Relaxed point defects in Y4Ga2N (I4/mmm)

Each is one defect in a periodic cell, named by the atoms that it adds and removes. Nearby atoms may have rearranged, and its site needn't be the most stable one. Unless it was free, the lattice is the bulk crystal's, which may come from another functional.

One interstitial H atom (Ga10HN5Y20), relaxed in r2SCAN with the lattice free:
36
Lattice="9.2769 4.6392 0.0161 4.6388 -9.2791 0.0074 6.9451 -2.3203 -7.5741" pbc="T T T"
N 11.609 -2.333 -7.557
Y 11.612 -4.652 -7.491
Ga 9.283 -9.293 -5.558
Ga 9.258 -4.654 -5.552
Ga 9.294 0.001 -5.559
Ga 13.935 -0.013 -5.555
Ga 13.948 -4.661 -5.538
Y 16.202 -6.978 -5.052
Y 11.602 -7.01 -4.992
Y 6.968 -2.357 -5.021
Y 11.604 -2.28 -4.994
Y 16.239 -2.315 -4.989
H 12.82 2.313 -3.184
Y 4.633 -4.586 -2.588
Y 9.303 -4.645 -2.591
Y 13.904 -4.605 -2.585
Y 4.648 -0.088 -2.59
Y 9.252 -0.053 -2.59
Ga 6.984 -6.976 -2.041
Ga 11.612 -6.971 -2.035
Ga 6.954 -2.33 -2.035
Ga 11.618 -2.33 -2.026
Ga 11.587 2.312 -2.008
Y 4.665 -6.971 -0.015
Y 9.303 -6.973 -0.027
Y 2.345 -4.659 -0.008
N 4.659 -4.652 0.004
Y 6.974 -4.651 -0.024
N 9.296 -4.651 -0.002
Y 11.62 -4.655 0
N 13.943 -4.654 -0.016
Y 9.297 -2.329 -0.005
Y 2.35 -0.005 -0.008
Y 6.98 -0.007 0.002
N 9.301 -0.008 -0.035
Y 9.308 2.307 -0.036
